Relaxed structures from a DFT study of one NO molecule in phosphosilicate glass with one P to eight Si (modelled as Si32P4O74)

They can include metastable forms, forms that only their symmetry keeps from distorting, and reference structures, such as a clean host or a free molecule. Many lattices were held, and may come from another functional. Learned potentials proposed many of the starting structures, and made any amorphous part.

A cell of the film with one added NO (1 N, 75 O, 4 P and 32 Si atoms, net moment 1 μB), relaxed in r2SCAN+rVV10:
112
Lattice="12.0731 -0.0934 -0.0073 -0.094 11.4388 0.0469 -0.0072 0.0464 11.8446" pbc="T T T"
O 3.067 1.117 0.134
O 0.423 0.711 0.164
Si 4.117 6.012 0.204
O 5.61 1.717 0.33
O 1.36 3.141 0.374
Si 8.601 10.24 0.447
O 9.967 11.084 0.395
Si 7.181 1.464 0.493
O 7.598 4.878 0.502
O 7.364 11.286 0.584
Si 1.642 1.58 0.703
O 10.024 2.796 0.842
Si 1.475 4.682 0.776
P 6.977 6.156 0.813
O 4.068 9.93 0.776
O 3.032 5.083 0.947
O 5.448 6.106 1.156
O 8.639 9.296 1.766
O 7.674 2.218 1.854
O 7.633 6.863 2.06
O 6.086 8.897 2.091
Si 9.187 2.68 2.235
O 0.724 4.876 2.221
Si 4.689 9.664 2.221
O 1.625 1.332 2.291
O 0.764 7.442 2.404
Si 7.542 8.426 2.562
N 5.34 3.747 3.049
O 4.925 11.082 2.997
O 9.401 4.062 3.071
P 0.59 6.175 3.093
O 3.698 8.739 3.127
O 9.693 1.509 3.219
Si 1.162 0.426 3.521
O 11.676 -0.064 3.58
O 6.145 4.418 3.561
O 1.849 10.472 3.636
O 11.255 5.895 3.757
O 1.656 5.899 4.227
O 7.748 8.583 4.158
Si 10.308 0.455 4.253
Si 10.331 4.639 4.259
Si 2.834 9.424 4.324
O 9.193 10.695 4.619
Si 5.078 11.183 4.61
O 1.572 1.365 4.769
O 11.356 3.517 4.842
O 4.832 1.278 5.016
O 6.574 10.801 5.037
Si 7.912 9.884 5.143
O 2.032 8.334 5.209
O 3.93 10.222 5.251
O 4.027 6.697 5.376
Si 2.393 6.766 5.391
O 9.407 5.139 5.495
O 10.644 1.15 5.685
Si 11.231 2.574 6.168
O 5.127 3.395 6.203
Si 1.725 1.472 6.343
P 4.71 1.913 6.44
O 6.115 5.738 6.64
O 3.184 2.05 6.725
Si 5.018 6.914 6.658
O 5.832 8.288 6.734
O 8.07 9.478 6.713
O 1.873 6.125 6.787
O 0.587 2.456 6.906
O 7.668 3.662 6.87
Si 9.096 4.412 6.918
O 1.494 11.375 6.96
Si 6.192 4.216 7.147
O 10.232 3.294 7.204
O 5.465 1.246 7.493
Si 6.895 9.005 7.737
O 4.07 6.88 7.978
O 9.089 5.468 8.13
O 3.517 10.599 8.106
Si 2.701 6.031 8.183
P 2.03 10.979 8.377
O 6.135 10.22 8.478
O 3.154 4.525 8.569
O 5.771 4.129 8.698
O 1.284 9.636 8.696
O 7.454 8.031 8.913
Si 4.741 10.52 9.213
O 1.943 0.591 9.335
O 11.413 5.68 9.333
O 1.846 6.649 9.381
Si 4.408 4.207 9.569
Si 9.824 5.48 9.572
O 4.874 0.337 10.147
O 4.327 9.232 10.122
Si 0.469 6.518 10.208
Si 0.639 9.478 10.225
O 4.099 2.842 10.31
O 9.634 4.079 10.329
O 11.534 10.475 10.285
O 10.556 1.575 10.441
O 9.256 6.776 10.366
Si 8.067 7.868 10.403
O -0.028 8.033 10.45
O 4.548 5.42 10.635
O 8.476 9.325 10.977
Si 4.387 1.501 11.142
O 8.044 2.104 11.097
Si 9.56 2.686 11.118
Si 11.184 0.271 11.183
O 1.9 9.586 11.233
Si 3.419 9.068 11.449
O 6.975 7.271 11.487
O 0.732 5.678 11.553
O 3.465 7.514 11.867

A cell of the film with one added NO (1 N, 75 O, 4 P and 32 Si atoms, net moment 1 μB), relaxed in r2SCAN+rVV10:
112
Lattice="12.0731 -0.0934 -0.0073 -0.094 11.4388 0.0469 -0.0072 0.0464 11.8446" pbc="T T T"
O 0.316 0.645 0.111
O 2.962 1.046 0.061
Si 4.043 5.926 0.145
O 5.503 1.642 0.265
O 1.26 3.075 0.316
O 9.864 11.007 0.334
Si 7.074 1.388 0.431
O 7.552 4.807 0.431
Si 8.496 10.165 0.383
O 7.259 11.209 0.52
Si 1.542 1.513 0.639
Si 1.391 4.613 0.727
O 3.968 9.858 0.72
O 9.913 2.727 0.781
P 6.904 6.068 0.753
O 2.955 4.996 0.879
O 5.376 5.979 1.099
O 8.534 9.216 1.699
O 7.563 2.144 1.79
O 7.542 6.777 2.009
O 5.982 8.801 2.025
O 1.539 1.263 2.227
Si 9.072 2.608 2.172
O 0.663 4.805 2.182
Si 4.594 9.585 2.162
O 0.678 7.374 2.348
Si 7.442 8.344 2.5
O 4.848 11.005 2.927
O 9.283 3.987 3.016
P 0.493 6.109 3.04
O 3.603 8.674 3.081
O 9.58 1.437 3.156
Si 1.061 0.356 3.45
O 11.478 11.31 3.541
O 1.743 10.4 3.57
O 11.142 5.819 3.659
O 7.647 8.511 4.096
Si 10.208 0.384 4.182
Si 10.229 4.569 4.187
O 1.527 5.847 4.205
Si 2.736 9.369 4.27
Si 4.991 11.123 4.539
O 9.099 10.621 4.556
O 1.464 1.29 4.702
O 11.257 3.449 4.769
O 4.75 1.229 4.918
O 6.482 10.732 4.979
Si 7.818 9.811 5.081
O 1.933 8.291 5.17
O 3.83 10.182 5.186
O 3.909 6.638 5.335
O 9.324 5.084 5.433
Si 2.275 6.718 5.356
O 10.556 1.076 5.612
Si 11.138 2.503 6.095
O 5.043 3.337 6.12
N 11.034 7.861 6.098
Si 1.632 1.403 6.274
P 4.623 1.854 6.348
O 3.095 1.988 6.634
O 6.01 5.68 6.58
Si 4.91 6.853 6.606
O 5.728 8.226 6.674
O 7.975 9.4 6.65
O 0.494 2.389 6.835
O 7.577 3.614 6.805
O 1.76 6.088 6.759
Si 9.011 4.35 6.852
O 1.406 11.308 6.899
O 10.136 3.22 7.13
Si 6.096 4.156 7.078
O 10.966 8.023 7.25
O 5.373 1.174 7.396
Si 6.798 8.934 7.676
O 3.974 6.822 7.935
O 3.424 10.519 8.047
O 9.023 5.409 8.06
Si 2.603 5.976 8.143
P 1.939 10.91 8.317
O 6.044 10.151 8.42
O 3.056 4.465 8.508
O 5.672 4.052 8.627
O 1.188 9.568 8.637
O 7.353 7.954 8.851
Si 4.648 10.443 9.154
O 1.856 0.524 9.273
O 11.33 5.589 9.302
O 1.76 6.584 9.356
Si 4.312 4.136 9.502
Si 9.737 5.406 9.514
O 4.775 0.268 10.076
O 4.241 9.157 10.067
O 3.999 2.772 10.242
Si 0.375 6.45 10.17
Si 0.544 9.403 10.166
O 11.445 10.407 10.23
O 9.523 3.999 10.255
O 9.162 6.703 10.301
Si 7.97 7.791 10.341
O 10.45 1.5 10.383
O 11.941 7.87 10.39
O 4.465 5.348 10.568
O 8.375 9.251 10.91
O 7.937 2.027 11.034
Si 11.082 0.199 11.126
Si 4.284 1.429 11.072
Si 9.451 2.612 11.056
O 1.811 9.494 11.17
O 6.883 7.191 11.433
Si 3.333 8.987 11.394
O 0.642 5.624 11.524
O 3.406 7.437 11.826

A cell of the film with one added NO (1 N, 75 O, 4 P and 32 Si atoms, net moment 1 μB), relaxed in r2SCAN+rVV10:
112
Lattice="11.4814 -0.0971 -0.2241 -0.0976 11.6864 0.1578 -0.2229 0.1594 11.5289" pbc="T T T"
O 10.399 3.473 -0.128
Si 5.216 1.028 -0.028
O 9.065 8.364 0.006
Si 3.529 8.199 0.222
O 7.804 3.575 0.303
Si 11.26 2.228 0.392
Si 9.199 4.386 0.464
O 10.245 0.955 0.553
O 8.344 10.868 0.883
O 2.17 0.165 1.058
P 5.899 7.093 1.105
O 3.095 9.447 1.113
O 1.56 4.867 1.216
O 4.33 7.135 1.191
O 6.525 8.409 1.173
O 0.377 8.27 1.36
O 5.498 1.042 1.569
O 10.628 10.437 1.593
P 9.532 11.542 1.67
O 9.493 4.781 1.986
O 0.42 2.725 2.075
Si 2.602 10.608 2.104
P 1.475 3.888 2.285
O 6.378 6.17 2.254
Si 0.033 9.355 2.493
O 2.787 3.069 2.553
O 9.262 0.355 2.826
O 5.274 3.934 2.89
Si 5.089 0.44 3.019
O 1.395 10.049 3.016
O 3.804 11.046 3.058
Si 6.215 5.105 3.482
O 10.719 8.564 3.45
Si 4.045 3.148 3.59
Si 9.239 4.839 3.575
O 1.062 4.487 3.675
O 4.532 1.659 3.943
O 7.676 4.575 3.868
O 6.207 11.373 3.901
O 9.645 6.288 4.143
O 10.149 3.705 4.276
Si 10.612 7.478 4.63
O 5.514 5.717 4.813
Si 0.236 3.735 4.874
O 3.574 3.995 4.879
O 0.793 2.219 4.975
O 3.097 6.672 5.142
O 8.008 9.871 5.179
O 0.554 6.983 5.293
Si 7.015 11.142 5.258
O 7.79 0.842 5.545
Si 4.064 5.426 5.501
O 10.002 8.251 5.896
O 1.943 9.036 5.898
O 10.348 0.922 5.975
Si 1.939 7.419 6.004
Si 0.452 1.292 6.272
O 0.47 4.445 6.31
O 1.162 11.598 6.295
Si 8.641 8.959 6.364
O 6.02 10.791 6.52
Si 8.912 1.378 6.552
O 3.614 10.922 6.685
O 8.754 2.967 6.762
O 7.614 7.778 6.793
Si 2.075 10.368 6.78
O 4.005 5.19 7.103
O 4.7 8.657 7.104
P 4.839 10.104 7.234
O 5.395 2.26 7.283
N 4.313 2.012 7.64
O 0.796 2.202 7.596
O 2.077 6.914 7.553
O 9.015 9.896 7.611
O 8.41 5.369 7.682
Si 0.544 3.807 7.819
O 8.8 0.709 8.035
Si 8.98 3.906 8.063
Si 7.711 6.781 8.057
Si 2.905 5.675 8.221
O 10.595 3.956 8.348
O 1.751 9.988 8.318
O 1.804 4.513 8.564
Si 9.484 11.049 8.623
O 11.087 11.287 8.567
O 6.255 6.551 8.701
O 4.974 10.625 8.703
O 8.651 7.539 9.129
O 8.127 3.295 9.31
O 3.807 6.01 9.539
Si 0.924 10.749 9.476
O 1.982 0.206 9.922
O 5.755 4.28 9.933
Si 5.39 5.845 9.853
O 9.18 10.671 10.138
Si 5.213 10.132 10.238
Si 6.931 3.28 10.41
O 10.908 7.239 10.402
O 6.776 9.82 10.373
Si 9.305 7.299 10.571
O 4.278 8.85 10.55
O 0.504 9.739 10.649
O 6.203 1.859 10.667
O 8.809 5.879 11.118
Si 2.085 1.17 11.209
O 3.544 1.888 11.196
O 0.798 2.165 11.162
O 2 7.643 11.152
Si 8.168 9.952 11.162
O 4.776 11.331 11.206
O 5.889 6.459 11.301
Si 0.525 8.269 11.327

A cell of the film with one added NO (1 N, 75 O, 4 P and 32 Si atoms, net moment 1 μB), relaxed in r2SCAN+rVV10:
112
Lattice="11.4814 -0.0971 -0.2241 -0.0976 11.6864 0.1578 -0.2229 0.1594 11.5289" pbc="T T T"
O 10.404 3.471 -0.127
Si 5.22 1.027 -0.03
O 9.056 8.361 0.012
Si 3.529 8.194 0.222
O 7.809 3.575 0.308
Si 11.264 2.224 0.391
O 10.249 0.95 0.547
Si 9.206 4.384 0.467
O 8.34 10.871 0.878
O 2.179 0.161 1.051
P 5.902 7.096 1.099
O 3.1 9.44 1.12
O 1.552 4.867 1.217
O 4.333 7.125 1.183
O 6.517 8.417 1.176
O 0.375 8.273 1.359
O 5.499 1.037 1.567
O 10.619 10.435 1.601
P 9.527 11.544 1.667
O 9.502 4.779 1.988
O 0.422 2.719 2.076
Si 2.605 10.606 2.103
O 6.388 6.167 2.241
P 1.473 3.886 2.285
O 2.789 3.071 2.549
Si 0.032 9.356 2.494
O 9.253 0.365 2.818
O 5.274 3.937 2.882
Si 5.091 0.439 3.018
O 1.394 10.054 3.014
O 3.804 11.047 3.06
Si 6.216 5.107 3.472
O 10.724 8.559 3.451
Si 4.047 3.15 3.586
Si 9.238 4.839 3.576
O 1.062 4.481 3.676
O 4.535 1.662 3.939
O 7.675 4.573 3.863
O 6.21 11.374 3.901
O 9.636 6.291 4.145
O 10.147 3.708 4.282
Si 10.61 7.474 4.631
O 5.513 5.725 4.8
Si 0.235 3.731 4.876
O 3.577 3.996 4.876
O 0.787 2.213 4.974
O 3.093 6.67 5.137
O 8.011 9.873 5.179
O 0.548 6.969 5.293
Si 7.014 11.142 5.26
Si 4.067 5.429 5.494
O 7.784 0.843 5.554
O 10.007 8.255 5.895
O 1.928 9.027 5.898
O 10.344 0.916 5.979
Si 1.933 7.41 6.002
Si 0.448 1.285 6.271
O 0.476 4.438 6.311
O 1.158 11.591 6.292
Si 8.644 8.96 6.363
O 6.016 10.788 6.517
Si 8.911 1.376 6.56
O 3.61 10.906 6.671
O 8.761 2.965 6.768
O 7.62 7.776 6.79
Si 2.07 10.36 6.776
O 4.014 5.199 7.096
O 4.705 8.647 7.1
P 4.835 10.095 7.228
N 5.311 2.415 7.377
O 0.801 2.195 7.594
O 2.075 6.906 7.551
O 9.017 9.896 7.611
O 4.268 2.006 7.693
O 8.427 5.372 7.682
Si 0.553 3.8 7.819
O 8.801 0.707 8.043
Si 8.99 3.907 8.066
Si 7.716 6.779 8.054
Si 2.911 5.671 8.216
O 1.753 9.986 8.316
O 10.605 3.951 8.351
O 1.817 4.502 8.56
Si 9.486 11.045 8.626
O 11.089 11.285 8.568
O 6.259 6.538 8.688
O 4.964 10.618 8.697
O 8.643 7.541 9.134
O 8.135 3.303 9.316
O 3.812 6.009 9.535
Si 0.929 10.751 9.474
Si 5.396 5.846 9.849
O 1.987 0.211 9.914
O 5.758 4.279 9.942
O 9.183 10.66 10.139
Si 5.209 10.131 10.232
Si 6.938 3.281 10.414
O 10.905 7.251 10.398
O 6.774 9.82 10.368
O 4.274 8.849 10.549
Si 9.301 7.301 10.573
O 6.211 1.859 10.67
O 0.515 9.745 10.653
O 8.816 5.877 11.121
Si 2.091 1.171 11.204
O 3.55 1.89 11.19
O 0.803 2.164 11.161
O 1.998 7.642 11.153
Si 8.163 9.949 11.162
O 4.775 11.332 11.199
O 5.9 6.475 11.288
Si 0.525 8.273 11.326

A cell of the film with one added NO (1 N, 75 O, 4 P and 32 Si atoms, net moment 1 μB), relaxed in r2SCAN+rVV10:
112
Lattice="11.4814 -0.0971 -0.2241 -0.0976 11.6864 0.1578 -0.2229 0.1594 11.5289" pbc="T T T"
O 10.411 3.467 -0.136
Si 5.236 1.037 -0.03
O 9.021 8.36 0.034
Si 3.514 8.179 0.182
O 7.822 3.575 0.314
Si 11.27 2.22 0.383
O 10.258 0.942 0.53
Si 9.22 4.384 0.466
O 8.34 10.876 0.894
O 2.19 0.139 1.022
O 4.304 7.059 1.092
P 5.874 7.088 1.072
O 3.115 9.405 1.121
O 1.541 4.865 1.22
O 6.441 8.429 1.183
O 0.369 8.288 1.353
O 5.54 1.064 1.562
O 10.62 10.445 1.629
P 9.532 11.558 1.672
O 9.521 4.777 1.987
O 0.415 2.713 2.074
Si 2.627 10.593 2.08
O 6.354 6.162 2.22
P 1.464 3.88 2.284
O 2.78 3.062 2.541
Si 0.048 9.367 2.501
O 9.258 0.408 2.812
O 5.262 3.932 2.871
Si 5.118 0.452 3.003
O 1.418 10.059 3.006
O 3.839 11.059 3.009
Si 6.203 5.105 3.458
O 10.756 8.567 3.467
Si 4.039 3.14 3.575
Si 9.237 4.853 3.571
O 1.057 4.47 3.678
O 7.67 4.589 3.839
N 4.602 8.484 3.849
O 4.538 1.657 3.927
O 6.231 11.391 3.899
O 9.631 6.308 4.133
O 10.138 3.727 4.297
O 5.682 8.55 4.28
Si 10.618 7.476 4.636
O 5.502 5.689 4.806
Si 0.227 3.727 4.88
O 3.564 3.97 4.873
O 0.758 2.201 4.97
O 3.09 6.643 5.159
O 8.062 9.919 5.199
O 0.546 6.951 5.304
Si 7.014 11.147 5.271
Si 4.058 5.392 5.505
O 7.752 0.857 5.585
O 10.017 8.253 5.904
O 1.926 9.009 5.91
O 10.324 0.907 5.992
Si 1.929 7.392 6.018
Si 0.43 1.271 6.269
O 0.489 4.428 6.315
O 1.14 11.576 6.285
Si 8.663 8.974 6.373
O 6.007 10.746 6.504
Si 8.896 1.377 6.578
O 3.598 10.905 6.678
O 8.754 2.967 6.779
O 7.624 7.796 6.786
Si 2.059 10.351 6.778
O 4.005 5.16 7.106
O 4.671 8.649 7.166
P 4.822 10.099 7.247
O 0.799 2.181 7.588
O 2.074 6.886 7.564
O 9.043 9.888 7.636
O 8.455 5.391 7.673
Si 0.557 3.787 7.822
Si 7.71 6.784 8.041
O 8.787 0.704 8.06
Si 8.997 3.92 8.067
Si 2.911 5.65 8.227
O 1.731 9.988 8.319
O 10.61 3.944 8.352
O 1.816 4.484 8.575
O 6.247 6.501 8.643
Si 9.488 11.051 8.645
O 11.086 11.317 8.588
O 4.973 10.657 8.701
O 8.593 7.552 9.152
O 8.133 3.326 9.315
O 3.815 6.003 9.54
Si 0.932 10.777 9.476
Si 5.402 5.842 9.836
O 2.011 0.235 9.888
O 5.756 4.278 9.964
Si 5.201 10.146 10.234
O 9.185 10.655 10.156
Si 6.944 3.287 10.421
O 10.876 7.309 10.375
O 6.764 9.836 10.381
O 4.257 8.864 10.518
Si 9.276 7.316 10.579
O 6.227 1.856 10.658
O 0.519 9.793 10.674
O 8.836 5.877 11.123
O 1.967 7.658 11.111
Si 2.108 1.176 11.195
O 3.564 1.901 11.198
O 0.816 2.166 11.161
Si 8.153 9.958 11.176
O 4.77 11.339 11.214
O 5.943 6.502 11.252
Si 0.507 8.307 11.316

A cell of the film with one added NO (1 N, 75 O, 4 P and 32 Si atoms, net moment 1 μB), relaxed in r2SCAN+rVV10:
112
Lattice="11.4814 -0.0971 -0.2241 -0.0976 11.6864 0.1578 -0.2229 0.1594 11.5289" pbc="T T T"
O 10.41 3.468 -0.13
Si 5.231 1.036 -0.028
O 9.029 8.369 0.032
Si 3.518 8.175 0.187
O 7.82 3.582 0.315
Si 11.267 2.221 0.39
O 10.254 0.946 0.54
Si 9.22 4.387 0.472
O 8.338 10.879 0.896
O 2.191 0.131 1.021
O 4.311 7.056 1.096
P 5.882 7.081 1.072
O 3.121 9.4 1.129
O 1.535 4.867 1.223
O 6.453 8.42 1.187
O 0.368 8.284 1.345
O 5.528 1.055 1.565
O 10.619 10.442 1.622
P 9.531 11.554 1.676
O 9.517 4.775 1.995
O 0.412 2.715 2.081
Si 2.625 10.588 2.086
O 6.36 6.151 2.217
P 1.461 3.884 2.288
O 2.778 3.066 2.543
Si 0.043 9.36 2.494
O 9.26 0.394 2.821
O 5.26 3.929 2.876
Si 5.107 0.449 3.008
O 1.412 10.05 3.004
O 3.824 11.059 3.026
Si 6.202 5.102 3.462
O 10.746 8.554 3.453
Si 4.036 3.139 3.579
Si 9.234 4.846 3.579
O 1.055 4.476 3.682
O 4.612 8.389 3.721
O 7.667 4.583 3.848
O 4.532 1.656 3.933
O 6.228 11.395 3.899
O 9.627 6.3 4.146
O 10.138 3.719 4.299
N 5.586 8.614 4.318
Si 10.611 7.475 4.635
O 5.497 5.691 4.805
Si 0.228 3.728 4.883
O 3.562 3.967 4.879
O 0.77 2.206 4.972
O 3.077 6.633 5.161
O 8.058 9.927 5.206
O 0.54 6.956 5.31
Si 7.017 11.159 5.27
Si 4.053 5.392 5.507
O 7.767 0.872 5.562
O 10.016 8.263 5.897
O 1.938 9.008 5.908
O 10.334 0.912 5.988
Si 1.925 7.391 6.02
Si 0.44 1.274 6.268
O 0.484 4.429 6.319
O 1.149 11.578 6.281
Si 8.661 8.976 6.373
O 6.022 10.797 6.526
Si 8.903 1.382 6.567
O 3.607 10.906 6.669
O 8.761 2.972 6.779
O 7.629 7.791 6.785
Si 2.068 10.353 6.773
O 4.005 5.162 7.108
O 4.712 8.659 7.12
P 4.838 10.111 7.235
O 0.807 2.182 7.589
O 2.076 6.891 7.569
O 9.044 9.881 7.642
O 8.46 5.391 7.682
Si 0.558 3.786 7.825
O 8.787 0.702 8.045
Si 7.711 6.783 8.043
Si 9 3.918 8.072
Si 2.911 5.652 8.23
O 1.74 9.993 8.315
O 10.613 3.938 8.36
O 1.815 4.487 8.577
O 6.245 6.499 8.638
Si 9.488 11.052 8.64
O 11.087 11.315 8.582
O 4.962 10.642 8.701
O 8.584 7.553 9.158
O 8.134 3.32 9.317
O 3.815 6.004 9.542
Si 0.935 10.779 9.471
Si 5.403 5.84 9.834
O 2.008 0.24 9.886
O 5.756 4.276 9.962
Si 5.2 10.143 10.235
O 9.183 10.669 10.155
Si 6.944 3.286 10.424
O 10.878 7.312 10.364
O 6.765 9.839 10.383
O 4.261 8.859 10.525
Si 9.279 7.32 10.58
O 6.225 1.857 10.667
O 0.527 9.792 10.668
O 8.844 5.884 11.133
O 1.972 7.655 11.113
Si 2.105 1.174 11.198
O 3.56 1.902 11.2
O 0.813 2.164 11.169
O 5.947 6.5 11.249
Si 8.155 9.964 11.174
O 4.765 11.34 11.209
Si 0.511 8.306 11.309

A cell of the film with one added NO (1 N, 75 O, 4 P and 32 Si atoms, net moment 1 μB), relaxed in r2SCAN+rVV10:
112
Lattice="11.4814 -0.0971 -0.2241 -0.0976 11.6864 0.1578 -0.2229 0.1594 11.5289" pbc="T T T"
O 10.381 3.219 -0.113
Si 5.355 1.043 0.012
O 8.903 8.191 -0.03
O 10.791 0.641 0.285
O 7.812 3.839 0.253
O 9.626 5.716 0.361
Si 0.006 2.233 0.512
Si 3.456 8.282 0.47
Si 9.327 4.173 0.67
P 9.484 -0.037 0.878
O 2.321 0.274 0.866
O 1.523 4.867 1.216
P 5.88 7.2 1.176
O 6.43 8.552 1.171
O 4.316 7.181 1.337
O 0.085 8.541 1.399
O 3.06 9.493 1.436
O 8.561 0.89 1.507
O 5.412 1.06 1.634
O 9.961 10.478 1.895
O 0.624 2.609 1.999
Si 2.474 10.821 2.125
O 9.473 3.959 2.247
P 1.541 3.873 2.273
O 6.434 6.344 2.345
Si 11.233 9.538 2.309
O 2.936 3.21 2.561
O 1.059 10.522 2.833
O 5.433 4.082 3.028
Si 4.987 0.52 3.103
O 3.539 11.321 3.209
O 10.041 6.247 3.388
N 10.572 0.747 3.469
Si 4.16 3.295 3.647
Si 9.344 4.801 3.602
Si 6.294 5.321 3.617
O 10.791 8.786 3.639
O 9.74 1.527 3.692
O 1.047 4.434 3.655
O 4.637 1.811 4.026
O 7.794 4.936 4.049
O 6.01 11.305 3.991
Si 10.566 7.391 4.395
O 10.219 3.995 4.706
O 3.61 4.118 4.916
O 5.493 5.902 4.915
Si 0.34 3.856 5.003
O 0.774 2.298 5.102
O 2.998 6.739 5.188
O 7.676 9.633 5.218
Si 6.862 11.026 5.318
O 7.89 0.621 5.443
O 0.415 7.022 5.391
O 9.386 7.611 5.456
Si 4.031 5.552 5.576
O 1.834 9.084 5.882
Si 1.827 7.467 6.05
O 10.38 0.999 6.22
Si 8.61 8.769 6.228
Si 0.471 1.382 6.417
O 0.799 4.549 6.384
O 1.148 11.678 6.403
Si 8.837 1.19 6.612
O 3.554 10.912 6.694
O 5.957 10.902 6.679
Si 2.011 10.387 6.801
O 8.514 2.736 6.878
O 9.676 9.809 6.893
O 4.715 8.685 7.119
O 3.92 5.296 7.174
O 7.758 7.974 7.342
P 4.766 10.132 7.309
O 8.192 5.281 7.41
O 2.004 7.015 7.612
O 0.853 2.307 7.716
O 8.673 0.243 7.938
Si 0.565 3.915 7.881
Si 8.858 3.896 7.953
O 10.49 4.025 8.142
Si 7.688 6.617 8.201
Si 2.836 5.787 8.308
O 1.684 9.947 8.325
Si 9.616 10.687 8.258
O 1.721 4.659 8.743
O 6.178 6.525 8.748
O 11.059 11.28 8.684
O 4.762 10.623 8.79
O 8.089 3.433 9.312
O 9.117 9.65 9.367
O 8.652 6.635 9.489
Si 0.967 10.792 9.496
O 3.742 6.12 9.626
O 2.068 0.291 9.761
Si 5.317 5.889 9.945
O 5.656 4.313 10.033
O 6.66 9.555 10.158
Si 5.153 10.09 10.285
Si 6.926 3.397 10.443
O 10.93 7.406 10.405
O 4.095 8.95 10.723
Si 8.173 9.633 10.67
O 6.353 1.926 10.777
Si 9.409 7.061 10.825
O 0.638 9.882 10.773
Si 2.258 1.272 11.029
O 3.742 1.906 11.029
O 1.027 2.338 11.01
O 5.013 11.334 11.278
O 5.849 6.535 11.378
O 8.484 11.06 11.384
O 1.902 7.711 11.49
Si 0.464 8.423 11.453

A cell of the film with one added NO (1 N, 75 O, 4 P and 32 Si atoms, net moment 1 μB), relaxed in r2SCAN+rVV10:
112
Lattice="11.4814 -0.0971 -0.2241 -0.0976 11.6864 0.1578 -0.2229 0.1594 11.5289" pbc="T T T"
O 10.428 3.116 -0.158
Si 5.431 1.036 -0.014
O 8.861 8.103 0.041
O 9.715 5.633 0.131
O 2.106 7.572 0.068
O 10.854 0.505 0.17
O 7.878 3.791 0.261
O 8.564 10.81 0.318
Si 0.051 2.125 0.449
Si 3.479 8.276 0.494
Si 9.415 4.134 0.598
O 2.417 0.238 0.837
P 9.602 0.014 1.021
O 1.52 4.717 1.141
P 5.904 7.202 1.138
O 6.418 8.572 1.129
O 4.346 7.149 1.319
O 0.062 8.738 1.399
O 3.155 9.481 1.491
O 5.572 1.025 1.602
O 8.892 1.166 1.557
O 0.649 2.461 1.955
Si 2.596 10.836 2.141
P 1.546 3.744 2.22
O 9.611 4.074 2.181
O 10.12 10.701 2.195
O 6.492 6.378 2.307
Si 11.346 9.639 2.422
O 2.951 3.11 2.527
O 5.4 4.142 2.922
O 1.212 10.567 2.922
Si 5.133 0.539 3.089
O 3.682 11.35 3.19
O 9.988 6.363 3.398
O 7.421 2.252 3.485
Si 9.373 4.872 3.548
Si 4.191 3.288 3.583
O 1.048 4.325 3.586
Si 6.313 5.324 3.55
N 8.505 1.867 3.691
O 10.935 8.811 3.711
O 4.737 1.835 3.983
O 7.815 4.95 3.967
O 6.129 11.297 3.996
Si 10.648 7.408 4.432
O 10.22 4.074 4.672
Si 0.306 3.778 4.928
O 3.639 4.101 4.857
O 5.541 5.875 4.877
O 0.596 2.186 4.982
O 3.069 6.721 5.172
O 7.919 9.706 5.188
O 0.498 6.893 5.312
Si 6.889 10.941 5.359
Si 4.083 5.517 5.538
O 9.602 7.689 5.611
O 7.663 0.591 5.773
O 1.788 9.001 5.886
Si 1.864 7.384 6.034
O 10.264 0.803 6.068
Si 0.351 1.27 6.302
O 0.859 4.421 6.302
Si 8.692 8.802 6.299
O 1.11 11.602 6.314
O 5.927 10.461 6.58
Si 8.828 1.158 6.711
O 3.548 10.809 6.655
Si 1.984 10.331 6.758
O 8.639 2.74 6.876
O 3.987 5.235 7.133
O 7.667 7.954 7.217
O 4.447 8.492 7.244
O 9.62 9.792 7.185
P 4.679 9.932 7.305
O 8.25 5.29 7.393
O 0.716 2.197 7.608
O 1.997 6.881 7.584
Si 0.596 3.825 7.803
Si 8.935 3.918 7.942
O 8.781 0.357 8.133
O 10.563 4.062 8.125
Si 7.706 6.635 8.141
Si 2.88 5.681 8.262
O 1.694 9.94 8.299
Si 9.666 10.763 8.478
O 1.807 4.495 8.657
O 6.223 6.477 8.738
O 4.8 10.522 8.745
O 11.156 11.337 8.726
O 8.153 3.47 9.3
O 8.731 6.83 9.36
Si 1.075 10.83 9.486
O 3.769 6.038 9.591
O 2.229 0.302 9.71
O 9.236 9.883 9.734
Si 5.347 5.85 9.926
O 5.707 4.281 10.051
O 6.709 9.601 10.196
Si 5.168 10.065 10.271
Si 6.995 3.379 10.436
O 10.95 7.553 10.418
O 6.44 1.89 10.735
O 4.1 8.934 10.726
Si 9.443 7.099 10.76
O 0.804 9.946 10.789
Si 8.151 9.647 10.902
Si 2.358 1.257 11.009
O 1.084 2.267 10.962
O 3.82 1.942 11.061
O 5 11.341 11.217
O 5.876 6.539 11.342
Si 0.49 8.531 11.491
